Relaxed structures: Pbcn Mo2C(111) on Pnma NiSi(011)

2 cells of Mo2C(111) on 3 of NiSi(011), with [01-1] along [11-1]; the film is strained by +3.5% and −2.1% in the plane and −0.6% along its normal. The learned potential PET-MAD placed the film on the substrate, for up to three pairs of terminations. DFT then relaxed up to 6 Å on each side of the interface, with the rest of the substrate held and the rest of the film rigid, and the same atoms of each slab alone.

The interface (32 C, 64 Mo, 60 Ni and 60 Si atoms), relaxed in r2SCAN+rVV10:
216
Lattice="5.109 6.486 0 -10.218 6.486 0 0 0 38.4" pbc="T T F"
Si 0.875 1.439 6.692
Si -3.428 4.678 6.684
Si 1.681 4.678 6.684
Si -4.234 7.925 6.692
Si 0.875 7.925 6.692
Si -3.428 11.164 6.684
Ni -5.11 3.39 7.415
Ni -0.001 3.39 7.415
Ni -7.664 6.631 7.416
Ni -2.555 6.631 7.416
Ni 2.554 6.631 7.416
Ni -5.11 9.876 7.415
Ni -2.623 2.756 7.661
Ni -5.039 5.998 7.655
Ni 0.07 5.998 7.655
Ni -7.732 9.242 7.661
Ni -2.623 9.242 7.661
Ni -5.039 12.484 7.655
Si -0.932 1.446 8.337
Si -6.731 4.692 8.335
Si -1.622 4.692 8.335
Si 3.487 4.692 8.335
Si -6.041 7.932 8.337
Si -0.932 7.932 8.337
Si -4.172 2.918 9.4
Si 0.937 2.918 9.4
Si -8.6 6.159 9.399
Si -3.492 6.159 9.399
Si 1.617 6.159 9.399
Si -4.172 9.404 9.4
Ni -2.502 1.607 10.133
Ni -5.161 4.851 10.133
Ni -0.052 4.851 10.133
Ni -7.611 8.094 10.133
Ni -2.502 8.094 10.133
Ni -5.161 11.337 10.133
Ni 0.027 1.036 10.46
Ni -2.58 4.28 10.463
Ni 2.529 4.28 10.463
Ni -5.082 7.522 10.46
Ni 0.027 7.522 10.46
Ni -2.58 10.766 10.463
Si -0.921 2.966 11.244
Si -6.741 6.21 11.242
Si -1.632 6.21 11.242
Si 3.477 6.21 11.242
Si -6.03 9.451 11.244
Si -0.921 9.451 11.244
Si -4.195 4.574 12.186
Si 0.914 4.574 12.186
Si -8.578 7.817 12.186
Si -3.469 7.817 12.186
Si 1.64 7.817 12.186
Si -4.195 11.06 12.186
Ni -0.041 0.033 12.962
Ni -2.513 3.276 12.962
Ni -5.15 6.519 12.962
Ni -0.041 6.519 12.962
Ni -7.622 9.762 12.962
Ni -2.513 9.762 12.962
Ni 0.041 2.69 13.312
Ni -7.704 5.933 13.312
Ni -2.595 5.933 13.312
Ni 2.513 5.933 13.312
Ni -5.068 9.176 13.312
Ni 0.041 9.176 13.312
Si -1.64 1.392 14.088
Si -6.023 4.635 14.088
Si -0.914 4.635 14.088
Si -6.749 7.878 14.088
Si -1.64 7.878 14.088
Si -6.023 11.121 14.088
Si -3.478 3.032 15.028
Si -9.248 6.245 15.033
Si 0.908 6.224 15.032
Si 1.702 3 15.066
Si -4.259 6.257 15.07
Si -3.521 9.491 15.052
Ni -0.008 1.715 15.771
Ni -7.606 4.913 15.832
Ni -0.054 8.203 15.772
Ni 2.572 4.934 15.913
Ni -2.568 4.964 15.853
Ni -5.168 8.182 15.934
Ni 0.03 4.301 16.116
Ni -2.652 7.6 16.106
Ni 2.482 7.615 16.088
Ni -5.091 4.351 16.16
Ni -7.67 7.606 16.177
Ni -5.036 10.86 16.252
Si 4.207 6.337 16.748
Si -0.933 6.29 16.79
Si -1.661 3.051 16.909
Si -1.676 9.486 16.922
Si -6.062 6.265 17.069
Si -6.663 9.524 17.138
Si 0.854 7.768 17.823
Si 0.992 1.407 17.912
Si 1.535 4.44 17.943
Si -3.492 4.589 17.966
Si -3.266 11.044 18.02
Si -4.213 7.893 18.083
Ni 2.491 6.418 18.301
Ni -2.521 6.515 18.441
Ni -0.025 9.69 18.477
Ni -5.006 12.273 18.644
Ni -0.145 3.195 18.714
Ni -7.628 6.631 18.749
Ni -2.637 2.618 18.898
Ni -0.135 5.899 18.851
Ni -5.102 5.951 19.139
Ni -2.5 9.127 19.067
Ni -5.047 9.81 19.088
Ni -7.695 9.25 19.181
Si -1.044 1.111 19.344
Si 3.374 4.914 19.739
Si -0.642 7.899 19.797
Si -1.665 4.394 20.02
Si -6.06 7.862 19.97
Si -5.701 4.033 20.392
Mo 0.958 4.686 20.644
Mo -2.791 11.392 20.659
Mo -2.594 6.544 20.867
Mo -4.902 12.775 21.122
Mo -1.168 2.344 21.445
Mo -3.804 8.998 21.442
Mo -3.649 3.646 21.613
Mo -6.524 10.052 21.744
C 1.944 8.126 21.822
C 0.699 1.607 21.915
C -5.755 8.119 21.862
Mo -5.215 6.095 22.02
C -1.989 8.163 21.981
Mo 2.552 6.2 22.177
Mo -0.004 7.441 22.251
Mo -7.677 7.448 22.48
C -7.152 5.413 22.606
C 0.594 5.43 22.575
C -3.276 5.474 22.59
C -5.794 11.867 22.704
Mo -1.317 9.924 22.837
Mo 1.192 3.351 22.941
Mo -1.342 4.694 23.012
Mo -3.934 11.071 23.182
Mo -2.786 7.245 23.643
Mo -0.2 0.767 23.708
Mo -2.678 2.053 23.876
Mo -5.199 8.463 23.891
Mo -4.031 4.587 24.335
Mo -6.594 11.054 24.426
Mo 1.084 5.823 24.602
Mo -6.66 5.775 24.65
C -2.139 3.858 24.842
C -5.974 3.806 24.864
C 1.665 3.813 24.925
C -4.723 10.271 24.942
Mo -7.933 8.275 25.099
Mo -0.279 8.295 25.091
Mo -0.265 3.132 25.458
Mo -2.796 9.622 25.489
C -6.013 7.595 25.637
C -2.192 7.617 25.644
C 1.64 7.624 25.633
C 0.345 1.138 25.684
Mo -1.55 5.633 25.862
Mo -4.107 12.125 25.89
Mo -4.149 6.818 26.146
Mo 3.491 6.815 26.137
Mo -2.946 2.915 26.648
Mo -5.501 9.401 26.648
Mo -5.452 4.17 26.913
Mo 2.211 4.17 26.913
Mo -6.819 6.712 27.374
Mo 0.845 6.712 27.374
Mo 0.807 1.457 27.672
Mo -1.747 7.943 27.672
C -8.738 5.979 27.917
C -4.932 5.97 27.887
C -1.075 5.979 27.917
C 2.732 5.97 27.887
Mo -0.498 3.984 28.078
Mo -3.052 10.47 28.078
Mo -3.016 5.309 28.46
Mo -5.571 11.794 28.46
C -2.438 3.3 28.657
C 1.368 3.269 28.651
C -4.992 9.786 28.657
C -1.187 9.755 28.651
Mo -1.814 1.309 28.841
Mo -4.369 7.795 28.841
Mo -6.959 9.017 29.111
Mo 0.704 9.017 29.111
Mo -5.714 5.085 29.622
Mo 1.95 5.085 29.622
Mo -8.255 6.438 29.941
Mo -0.591 6.438 29.941
Mo 0.614 2.473 30.449
Mo -1.94 8.959 30.449
Mo -2.082 3.555 30.673
Mo -4.637 10.041 30.673
C -1.284 1.653 30.971
Mo -3.265 6.144 31.018
Mo 4.398 6.144 31.018
C -3.838 8.139 30.971
C -7.772 8.184 31.043
C -0.109 8.184 31.043
Mo -5.816 7.414 31.178
Mo 1.848 7.414 31.178
Mo -4.536 3.548 31.604
C -1.462 5.362 31.583
Mo -7.09 10.034 31.604
C -4.017 11.848 31.583
Mo -7.212 4.819 31.775
Mo 0.452 4.819 31.775
C -5.184 5.527 31.78
C 2.479 5.527 31.78

The strained slab of Pbcn Mo2C(111) alone (32 C and 64 Mo atoms), relaxed in r2SCAN+rVV10:
96
Lattice="5.109 6.486 0 -10.218 6.486 0 0 0 24" pbc="T T F"
Mo -0.353 4.865 6.493
Mo -2.907 11.347 6.493
Mo -10.01 6.394 6.783
Mo -2.347 6.395 6.782
C 0.631 1.8 7.326
Mo -1.314 2.519 7.33
C -1.923 8.286 7.326
Mo -3.869 9.005 7.33
C -5.861 8.154 7.372
C 1.802 8.155 7.372
Mo -3.96 3.596 7.544
Mo -6.514 10.082 7.544
Mo -5.26 6.248 7.899
Mo 2.404 6.248 7.898
Mo -7.772 7.505 8.088
Mo -0.108 7.505 8.087
C -7.158 5.458 8.238
C 0.505 5.458 8.239
C -3.341 5.489 8.26
C 4.323 5.489 8.26
Mo 1.191 3.465 8.531
Mo -1.363 9.951 8.531
Mo -1.467 4.712 8.855
Mo -4.021 11.199 8.855
Mo -0.281 0.804 9.33
Mo -2.836 7.29 9.33
Mo -2.762 2.047 9.582
Mo -5.316 8.533 9.583
Mo -4.115 4.629 10.066
Mo 3.549 4.629 10.066
Mo -6.7 5.827 10.308
Mo 0.964 5.827 10.308
C 1.591 3.835 10.564
C -2.263 3.856 10.621
C -4.817 10.342 10.621
C -0.964 10.321 10.564
Mo -8.028 8.316 10.755
Mo -0.365 8.316 10.755
Mo -0.349 3.166 11.173
Mo -2.903 9.652 11.172
C 0.261 1.172 11.337
C -6.129 7.63 11.324
C 1.535 7.63 11.324
C -2.294 7.659 11.337
Mo -1.643 5.685 11.574
Mo -4.197 12.171 11.574
Mo -4.245 6.871 11.82
Mo 3.418 6.871 11.82
Mo -3.037 2.943 12.335
Mo -5.591 9.429 12.335
Mo -5.543 4.198 12.6
Mo 2.12 4.198 12.6
Mo -6.909 6.741 13.062
Mo 0.754 6.741 13.062
Mo 0.717 1.486 13.36
Mo -1.838 7.971 13.36
C -8.829 6.007 13.605
C -5.022 5.999 13.575
C -1.166 6.007 13.605
C 2.641 5.999 13.575
Mo -0.588 4.012 13.766
Mo -3.143 10.498 13.766
Mo -3.107 5.337 14.148
Mo -5.661 11.823 14.148
C -2.529 3.328 14.345
C 1.277 3.298 14.339
C -5.083 9.814 14.345
C -1.277 9.784 14.339
Mo -1.905 1.337 14.529
Mo -4.459 7.823 14.529
Mo -7.05 9.045 14.799
Mo 0.613 9.045 14.799
Mo -5.805 5.113 15.309
Mo 1.859 5.113 15.309
Mo -8.346 6.467 15.629
Mo -0.682 6.467 15.629
Mo 0.524 2.502 16.137
Mo -2.031 8.988 16.137
Mo -2.173 3.584 16.361
Mo -4.728 10.07 16.361
C -1.374 1.682 16.659
Mo -3.356 6.172 16.706
Mo 4.308 6.172 16.706
C -7.863 8.212 16.731
C -3.929 8.168 16.659
C -0.2 8.212 16.731
Mo -5.907 7.442 16.866
Mo 1.757 7.442 16.866
Mo -4.627 3.577 17.292
C -1.553 5.391 17.271
Mo -7.181 10.063 17.292
C -4.107 11.877 17.271
Mo -7.302 4.848 17.463
Mo 0.361 4.848 17.463
C -5.275 5.556 17.468
C 2.388 5.556 17.468

The interface (32 C, 64 Mo, 60 Ni and 60 Si atoms), relaxed in r2SCAN+rVV10:
216
Lattice="5.109 6.486 0 -10.218 6.486 0 0 0 40.32" pbc="T T F"
Si 0.875 1.439 7.466
Si -3.428 4.678 7.457
Si 1.681 4.678 7.457
Si -4.234 7.925 7.466
Si 0.875 7.925 7.466
Si -3.428 11.164 7.457
Ni -5.11 3.39 8.188
Ni -0.001 3.39 8.188
Ni -7.664 6.631 8.189
Ni -2.555 6.631 8.189
Ni 2.554 6.631 8.189
Ni -5.11 9.876 8.188
Ni -2.623 2.756 8.435
Ni -5.039 5.998 8.428
Ni 0.07 5.998 8.428
Ni -7.732 9.242 8.435
Ni -2.623 9.242 8.435
Ni -5.039 12.484 8.428
Si -0.932 1.446 9.11
Si -6.731 4.692 9.108
Si -1.622 4.692 9.108
Si 3.487 4.692 9.108
Si -6.041 7.932 9.11
Si -0.932 7.932 9.11
Si -4.172 2.918 10.173
Si 0.937 2.918 10.173
Si -8.6 6.159 10.172
Si -3.492 6.159 10.172
Si 1.617 6.159 10.172
Si -4.172 9.404 10.173
Ni -2.502 1.607 10.906
Ni -5.161 4.851 10.906
Ni -0.052 4.851 10.906
Ni -7.611 8.094 10.906
Ni -2.502 8.094 10.906
Ni -5.161 11.337 10.906
Ni 0.027 1.036 11.233
Ni -2.58 4.28 11.236
Ni 2.529 4.28 11.236
Ni -5.082 7.522 11.233
Ni 0.027 7.522 11.233
Ni -2.58 10.766 11.236
Si -0.921 2.966 12.018
Si -6.741 6.21 12.016
Si -1.632 6.21 12.016
Si 3.477 6.21 12.016
Si -6.03 9.451 12.018
Si -0.921 9.451 12.018
Si -4.195 4.574 12.959
Si 0.914 4.574 12.959
Si -8.578 7.817 12.959
Si -3.469 7.817 12.959
Si 1.64 7.817 12.959
Si -4.195 11.06 12.959
Ni -0.041 0.033 13.735
Ni -2.513 3.276 13.735
Ni -5.15 6.519 13.735
Ni -0.041 6.519 13.735
Ni -7.622 9.762 13.735
Ni -2.513 9.762 13.735
Ni 0.041 2.69 14.085
Ni -7.704 5.933 14.085
Ni -2.595 5.933 14.085
Ni 2.513 5.933 14.085
Ni -5.068 9.176 14.085
Ni 0.041 9.176 14.085
Si -1.64 1.392 14.861
Si -6.023 4.635 14.861
Si -0.914 4.635 14.861
Si -6.749 7.878 14.861
Si -1.64 7.878 14.861
Si -6.023 11.121 14.861
Si 1.689 2.986 15.832
Si -3.47 3.074 15.793
Si -9.254 6.244 15.815
Si 0.918 6.227 15.786
Si -4.224 6.275 15.842
Si -3.511 9.504 15.837
Ni -0.033 8.202 16.515
Ni -0.008 1.718 16.574
Ni -7.6 4.928 16.623
Ni 2.556 4.927 16.657
Ni -2.537 5.003 16.657
Ni -5.163 8.178 16.698
Ni 0.047 4.316 16.881
Ni -5.068 4.371 16.934
Ni -2.61 7.638 16.908
Ni 2.461 7.652 16.857
Ni -7.672 7.588 16.957
Ni -5.049 10.864 17.043
Si 4.159 6.351 17.481
Si -0.842 6.31 17.601
Si -1.648 3.076 17.659
Si -1.596 9.528 17.685
Si -6.73 9.524 17.836
Si -6.066 6.246 17.889
Si 0.83 7.936 18.616
Si 1.499 4.516 18.729
Si -3.5 4.598 18.745
Si 1.054 1.361 18.767
Si -4.214 7.83 18.814
Si -3.311 11.019 18.823
Ni -2.472 6.474 19.114
Ni 2.451 6.51 19.086
Ni -5.073 12.252 19.341
Ni -0.142 3.241 19.427
Ni -5.16 3.381 19.455
Ni -5.131 9.79 19.632
Ni -2.619 2.678 19.652
Ni -0.048 6.029 19.724
Ni -2.514 9.06 19.693
Ni -7.597 6.475 19.775
Ni -7.679 9.221 19.911
Ni -5.035 5.914 19.989
Si -1.044 1.14 20.078
Si 3.28 4.928 20.392
Si -0.617 8.113 20.633
Si -1.583 4.534 20.661
Si -5.977 7.909 20.661
Si -6.687 4.482 20.877
Mo -2.516 6.684 21.49
Mo -9.753 6.49 21.689
Mo -3.844 3.851 21.968
Mo -1.195 2.522 22.079
Mo -3.637 9.255 22.055
C 1.914 8.357 22.445
Mo -6.319 10.245 22.362
C 0.736 1.873 22.488
C -5.609 8.314 22.496
C -1.874 8.369 22.595
Mo -5.1 6.33 22.722
Mo 2.609 6.366 22.66
Mo 0.065 7.612 23.006
Mo -7.611 7.665 23.026
C -3.209 5.548 23.129
C 0.663 5.629 23.1
C -7.042 5.69 23.23
C -5.694 12.107 23.224
Mo 1.328 3.692 23.384
Mo -1.247 10.23 23.383
Mo -1.304 4.842 23.545
Mo -3.799 11.322 23.724
Mo -0.17 0.952 24.243
Mo -2.726 7.4 24.217
Mo -2.627 2.211 24.461
Mo -5.08 8.683 24.497
Mo -3.95 4.796 24.932
Mo 3.709 4.809 24.974
Mo 1.094 5.995 25.179
Mo -6.571 5.981 25.257
C -5.903 4.015 25.428
C -2.057 4.042 25.369
C 1.744 4.014 25.397
C -4.628 10.518 25.473
Mo -7.857 8.51 25.634
Mo -0.207 8.516 25.656
Mo -0.186 3.349 26.011
Mo -2.73 9.83 26.041
C 0.435 1.362 26.208
C -5.939 7.824 26.207
C -2.124 7.826 26.197
C 1.7 7.813 26.203
Mo -1.474 5.831 26.404
Mo -9.143 5.859 26.429
Mo -4.066 7.056 26.733
Mo 3.572 7.062 26.717
Mo -2.873 3.138 27.203
Mo -5.428 9.624 27.203
Mo -5.379 4.393 27.468
Mo 2.284 4.393 27.468
Mo -6.74 6.936 27.931
Mo 0.923 6.936 27.931
Mo 0.885 1.687 28.226
Mo -1.67 8.173 28.226
C -8.685 6.196 28.425
C -1.022 6.196 28.425
C -4.862 6.198 28.456
C 2.801 6.198 28.456
Mo -0.422 4.209 28.652
Mo -2.977 10.695 28.652
Mo -2.951 5.522 29.028
Mo -5.506 12.008 29.028
C -2.35 3.528 29.223
C 1.452 3.485 29.205
C -4.904 10.014 29.223
C -1.102 9.971 29.205
Mo -1.737 1.537 29.416
Mo -4.292 8.023 29.416
Mo -4.306 2.775 29.675
Mo -6.86 9.261 29.675
Mo -5.641 5.282 30.192
Mo 2.023 5.282 30.192
Mo -8.167 6.544 30.425
Mo -0.503 6.544 30.425
Mo 0.649 2.669 31.015
Mo -1.906 9.155 31.015
Mo -1.928 3.845 31.252
Mo -4.482 10.331 31.252
C -7.646 8.402 31.419
C 0.018 8.402 31.419
C -1.257 1.916 31.568
Mo -3.169 6.434 31.628
Mo 4.495 6.434 31.628
C -3.812 8.402 31.568
Mo -5.726 7.614 31.818
Mo 1.938 7.614 31.818
Mo -4.475 3.773 32.21
Mo -7.029 10.259 32.21
C -1.392 5.578 32.32
C -5.019 5.731 32.343
C 2.645 5.731 32.343
C -3.946 12.064 32.32
Mo -7.043 5.057 32.423
Mo 0.621 5.057 32.423
Mo -8.433 7.417 32.93
Mo -0.77 7.417 32.93

The strained slab of Pbcn Mo2C(111) alone (32 C and 64 Mo atoms), relaxed in r2SCAN+rVV10:
96
Lattice="5.109 6.486 0 -10.218 6.486 0 0 0 25.6" pbc="T T F"
Mo 0.108 0.157 7.165
Mo -2.447 6.643 7.165
C 0.728 1.992 7.702
Mo -1.305 2.582 7.744
C -1.826 8.478 7.701
Mo -3.859 9.068 7.744
C -5.873 8.361 7.758
C 1.791 8.361 7.758
Mo -3.906 3.835 7.912
Mo -6.46 10.321 7.912
Mo -5.2 6.448 8.256
Mo 2.464 6.448 8.257
C -7.12 5.664 8.515
C 0.543 5.664 8.515
Mo -7.713 7.662 8.528
Mo -0.05 7.662 8.528
C -3.263 5.703 8.661
C 4.401 5.703 8.661
Mo 1.203 3.722 8.866
Mo -1.352 10.208 8.866
Mo -1.362 4.913 9.099
Mo -3.917 11.399 9.099
Mo -0.193 1.052 9.678
Mo -2.747 7.538 9.678
Mo -2.668 2.257 9.936
Mo -5.223 8.743 9.936
Mo -4.04 4.781 10.405
Mo 3.623 4.781 10.405
Mo -6.616 6.032 10.665
Mo 1.048 6.032 10.665
C -6.002 4.043 10.893
C 1.661 4.043 10.893
C -2.137 4.094 10.906
C -4.691 10.58 10.906
Mo -7.933 8.539 11.106
Mo -0.269 8.539 11.106
Mo -0.264 3.372 11.488
Mo -2.819 9.858 11.488
C 0.357 1.387 11.689
C -6.031 7.846 11.685
C 1.632 7.847 11.685
C -2.198 7.873 11.689
Mo -9.216 5.881 11.896
Mo -1.552 5.881 11.896
Mo -4.158 7.095 12.185
Mo 3.505 7.095 12.185
Mo -2.947 3.176 12.673
Mo -5.501 9.662 12.673
Mo -5.453 4.431 12.938
Mo 2.211 4.431 12.938
Mo -6.814 6.974 13.401
Mo 0.85 6.974 13.401
Mo 0.811 1.726 13.696
Mo -1.743 8.212 13.696
C -8.759 6.234 13.895
C -4.936 6.237 13.926
C -1.095 6.234 13.895
C 2.727 6.237 13.926
Mo -0.496 4.248 14.122
Mo -3.05 10.734 14.122
Mo -3.025 5.561 14.498
Mo -5.579 12.047 14.498
C 1.379 3.524 14.675
C -2.424 3.567 14.692
C -1.176 10.01 14.675
C -4.978 10.053 14.692
Mo -1.81 1.575 14.886
Mo -4.365 8.062 14.886
Mo -4.379 2.814 15.145
Mo -6.934 9.3 15.145
Mo -5.714 5.321 15.662
Mo 1.949 5.321 15.662
Mo -8.24 6.582 15.895
Mo -0.577 6.582 15.895
Mo 0.575 2.708 16.485
Mo -1.979 9.194 16.485
Mo -2.001 3.884 16.722
Mo -4.556 10.37 16.722
C -7.719 8.44 16.889
C -0.056 8.44 16.889
C -1.331 1.954 17.038
C -3.885 8.44 17.038
Mo -3.242 6.472 17.098
Mo 4.421 6.472 17.098
Mo -5.799 7.653 17.288
Mo 1.864 7.653 17.288
Mo -4.548 3.811 17.68
Mo -7.103 10.297 17.68
C -1.465 5.617 17.79
C -5.092 5.769 17.813
C 2.571 5.769 17.813
C -4.02 12.103 17.79
Mo -7.116 5.096 17.893
Mo 0.547 5.096 17.893
Mo -8.507 7.456 18.4
Mo -0.843 7.456 18.4

The interface (32 C, 64 Mo, 60 Ni and 60 Si atoms), relaxed in r2SCAN+rVV10:
216
Lattice="5.109 6.486 0 -10.218 6.486 0 0 0 38.4" pbc="T T F"
Si 0.875 1.439 6.512
Si -3.428 4.678 6.503
Si 1.681 4.678 6.503
Si -4.234 7.925 6.512
Si 0.875 7.925 6.512
Si -3.428 11.164 6.503
Ni -5.11 3.39 7.234
Ni -0.001 3.39 7.234
Ni -7.664 6.631 7.235
Ni -2.555 6.631 7.235
Ni 2.554 6.631 7.235
Ni -5.11 9.876 7.234
Ni -2.623 2.756 7.481
Ni -5.039 5.998 7.474
Ni 0.07 5.998 7.474
Ni -7.732 9.242 7.481
Ni -2.623 9.242 7.481
Ni -5.039 12.484 7.474
Si -0.932 1.446 8.157
Si -6.731 4.692 8.154
Si -1.622 4.692 8.154
Si 3.487 4.692 8.154
Si -6.041 7.932 8.157
Si -0.932 7.932 8.157
Si -4.172 2.918 9.219
Si 0.937 2.918 9.219
Si -8.6 6.159 9.218
Si -3.492 6.159 9.218
Si 1.617 6.159 9.218
Si -4.172 9.404 9.219
Ni -2.502 1.607 9.953
Ni -5.161 4.851 9.953
Ni -0.052 4.851 9.953
Ni -7.611 8.094 9.953
Ni -2.502 8.094 9.953
Ni -5.161 11.337 9.953
Ni 0.027 1.036 10.279
Ni -2.58 4.28 10.283
Ni 2.529 4.28 10.283
Ni -5.082 7.522 10.279
Ni 0.027 7.522 10.279
Ni -2.58 10.766 10.283
Si -0.921 2.966 11.064
Si -6.741 6.21 11.062
Si -1.632 6.21 11.062
Si 3.477 6.21 11.062
Si -6.03 9.451 11.064
Si -0.921 9.451 11.064
Si -4.195 4.574 12.005
Si 0.914 4.574 12.005
Si -8.578 7.817 12.005
Si -3.469 7.817 12.005
Si 1.64 7.817 12.005
Si -4.195 11.06 12.005
Ni -0.041 0.033 12.781
Ni -2.513 3.276 12.781
Ni -5.15 6.519 12.781
Ni -0.041 6.519 12.781
Ni -7.622 9.762 12.781
Ni -2.513 9.762 12.781
Ni 0.041 2.69 13.132
Ni -7.704 5.933 13.132
Ni -2.595 5.933 13.132
Ni 2.513 5.933 13.132
Ni -5.068 9.176 13.132
Ni 0.041 9.176 13.132
Si -1.64 1.392 13.908
Si -6.023 4.635 13.908
Si -0.914 4.635 13.908
Si -6.749 7.878 13.908
Si -1.64 7.878 13.908
Si -6.023 11.121 13.908
Si -4.19 6.258 14.849
Si -3.475 3.006 14.876
Si 1.603 3.025 14.869
Si -9.331 6.27 14.871
Si 0.923 6.264 14.878
Si -3.444 9.53 14.853
Ni -5.168 8.249 15.543
Ni -0.063 1.709 15.689
Ni 2.572 4.942 15.677
Ni -7.646 4.983 15.658
Ni -2.525 4.951 15.665
Ni -0.034 8.189 15.674
Ni -2.563 7.611 15.935
Ni -5.075 4.376 15.971
Ni 0.023 4.383 16.023
Ni -7.758 7.645 15.979
Ni 2.497 7.622 16.04
Ni -5.085 10.86 15.958
Si -6.05 6.361 16.661
Si -1.651 3.079 16.785
Si -0.948 6.321 16.783
Si 4.17 6.306 16.812
Si -6.771 9.544 16.77
Si -1.623 9.553 16.784
Si -4.149 7.924 17.487
Si -3.486 11.196 17.737
Si 1.587 4.559 17.81
Si -3.555 4.684 17.79
Si 0.862 7.858 17.848
Si 0.843 1.407 17.857
Ni -5.084 9.775 18.33
Ni -7.588 6.616 18.392
Ni -2.573 6.686 18.518
Ni -0.168 3.34 18.619
Ni -5.224 3.361 18.591
Ni -5.069 6.166 18.643
Ni 2.572 6.544 18.574
Ni -2.682 2.741 18.758
Ni -0.012 5.911 18.787
Ni -7.679 9.047 18.807
Ni -2.6 9.328 18.845
Ni -5.088 12.425 18.839
Si 3.474 4.425 19.351
Si -6.719 4.859 19.515
Si -1.029 1.5 19.649
Si -1.777 4.738 19.553
Si -0.953 7.888 19.668
Si -4.43 8.181 19.845
Mo -3.994 5.877 20.891
Mo -6.639 7.262 20.867
Mo 1.118 7.241 20.96
Mo 3.748 6.06 21.109
C 1.704 5.286 21.233
C -2.134 5.169 21.343
C -6.014 5.252 21.293
C -4.597 11.833 21.28
Mo 2.316 3.303 21.515
Mo -0.291 9.72 21.527
Mo -0.179 4.623 21.755
Mo -2.849 11.011 21.839
C -3.455 2.552 21.863
C 0.363 2.633 21.941
C -6.026 8.985 21.917
C -2.249 9.034 22.026
Mo -1.539 7.081 22.223
Mo -9.128 7.183 22.171
Mo -1.583 1.831 22.429
Mo -4.156 8.176 22.392
Mo -5.508 10.731 22.949
Mo -3.001 4.274 22.988
Mo -5.51 5.582 23.259
Mo 2.19 5.614 23.282
Mo -6.803 8.196 23.726
Mo 0.848 8.182 23.691
Mo 0.771 2.925 24.016
Mo -1.784 9.367 24.036
C -8.785 7.435 24.202
C -4.953 7.412 24.213
C -1.117 7.41 24.218
C 2.726 7.454 24.199
Mo -8.171 5.441 24.432
Mo -0.515 5.422 24.425
Mo -3.069 6.718 24.798
Mo 4.604 6.735 24.775
C -4.999 11.219 24.947
C -6.277 4.723 25.008
C -2.442 4.73 24.974
C 1.393 4.736 25.009
Mo -1.786 2.757 25.207
Mo -4.36 9.222 25.204
Mo -4.393 3.979 25.514
Mo -6.936 10.476 25.503
Mo -5.743 6.531 25.986
Mo 1.925 6.551 25.975
Mo -8.239 7.784 26.251
Mo -0.576 7.784 26.251
Mo 0.618 3.87 26.74
Mo -1.937 10.356 26.74
Mo -1.964 5.079 26.991
Mo -4.519 11.565 26.991
C -1.331 3.107 27.228
C -7.727 9.589 27.245
C -3.885 9.593 27.228
C -0.064 9.589 27.245
Mo -0.747 1.116 27.422
Mo -3.302 7.602 27.422
Mo -3.266 2.425 27.817
Mo -5.82 8.911 27.817
C -9.058 6.911 27.94
C -1.394 6.911 27.94
C -5.222 6.91 28.002
C 2.442 6.91 28.002
Mo -4.617 4.914 28.247
Mo 3.047 4.914 28.247
Mo -7.183 6.146 28.459
Mo 0.481 6.146 28.459
Mo 1.688 2.207 28.976
Mo -0.867 8.693 28.976
Mo -0.823 3.446 29.231
Mo -3.378 9.932 29.231
Mo -2.194 6.061 29.704
Mo -4.748 12.547 29.704
Mo -4.867 7.285 30.044
Mo 2.797 7.285 30.044
C -7.973 5.281 30.23
C -0.31 5.282 30.23
C -4.165 5.288 30.309
C 3.499 5.288 30.309
Mo -3.555 3.25 30.488
Mo -6.11 9.736 30.488
Mo -6.082 4.497 30.623
Mo 1.581 4.497 30.623
Mo -7.367 7.149 30.999
Mo 0.297 7.149 30.999
C -1.694 2.518 31.133
C -4.248 9.004 31.133
C -8.019 9.082 31.163
C -0.355 9.082 31.163
Mo 0.222 1.769 31.284
Mo -2.332 8.255 31.284
Mo -1.304 4.413 31.742
Mo -3.858 10.899 31.742
Mo -3.287 5.87 32.041
Mo 4.377 5.871 32.041
